Relaxed crystal structures

SrMg4Ge2 (P42/mnm), relaxed in r2SCAN:
{"group": "P4_2/mnm", "cell": {"a": 8.601, "c": 4.348}, "sites": [["Sr", "2a", 0, 0, 0], ["Mg", "8i", 0.1635, 0.588, 0], ["Ge", "4f", 0.2862, 0.2862, 0]]}

Li4YGe2 (P42/mnm), relaxed in r2SCAN:
{"group": "P4_2/mnm", "cell": {"a": 7.558, "c": 4.325}, "sites": [["Li", "8i", 0.152, 0.6042, 0], ["Y", "2a", 0, 0, 0], ["Ge", "4f", 0.289, 0.289, 0]]}

Li4LaGe2 (P42/mnm), relaxed in r2SCAN:
{"group": "P4_2/mnm", "cell": {"a": 7.826, "c": 4.449}, "sites": [["La", "2a", 0, 0, 0], ["Li", "8i", 0.1557, 0.599, 0], ["Ge", "4f", 0.2865, 0.2865, 0]]}

Li4ThGe2 (P42/mnm), relaxed in r2SCAN:
{"group": "P4_2/mnm", "cell": {"a": 7.704, "c": 4.373}, "sites": [["Th", "2a", 0, 0, 0], ["Li", "8i", 0.1566, 0.5998, 0], ["Ge", "4f", 0.2909, 0.2909, 0]]}

CaRh4Ge2 (P42/mnm), relaxed in r2SCAN:
{"group": "P4_2/mnm", "cell": {"a": 7.685, "c": 3.851}, "sites": [["Ca", "2a", 0, 0, 0], ["Rh", "8i", 0.1582, 0.5763, 0], ["Ge", "4f", 0.2726, 0.2726, 0]]}

KPt4Ge2 (P42/mnm), relaxed in r2SCAN:
{"group": "P4_2/mnm", "cell": {"a": 7.91, "c": 3.95}, "sites": [["K", "2a", 0, 0, 0], ["Pt", "8i", 0.1638, 0.5833, 0], ["Ge", "4f", 0.2737, 0.2737, 0]]}

NaPt4Ge2 (P42/mnm), relaxed in r2SCAN:
{"group": "P4_2/mnm", "cell": {"a": 7.781, "c": 3.932}, "sites": [["Na", "2a", 0, 0, 0], ["Pt", "8i", 0.1697, 0.578, 0], ["Ge", "4f", 0.271, 0.271, 0]]}

SrIr4Ge2 (P42/mnm), relaxed in r2SCAN:
{"group": "P4_2/mnm", "cell": {"a": 7.805, "c": 3.906}, "sites": [["Sr", "2a", 0, 0, 0], ["Ir", "8i", 0.153, 0.5776, 0], ["Ge", "4f", 0.2743, 0.2743, 0]]}
